Relaxed structures: CaIn2Si2

In CaIn2Si2, every Ca atom was replaced by Mg, Sr, Ba or Eu. Each began in the structure of CaIn2Si2, and the atoms and the lattice relaxed within its symmetry.

EuIn2Si2 (P4mm), held on the lattice of CaIn2Si2, spin-polarized, relaxed in PBEsol (VASP):
{"group": "P4mm", "cell": {"a": 4.356, "c": 7.153}, "sites": [["Eu", "1b", 0.5, 0.5, 0.4212], ["In", "2c", 0, 0.5, 0.0621], ["Si", "1a", 0, 0, 0.3263], ["Si", "1b", 0.5, 0.5, 0.844]]}
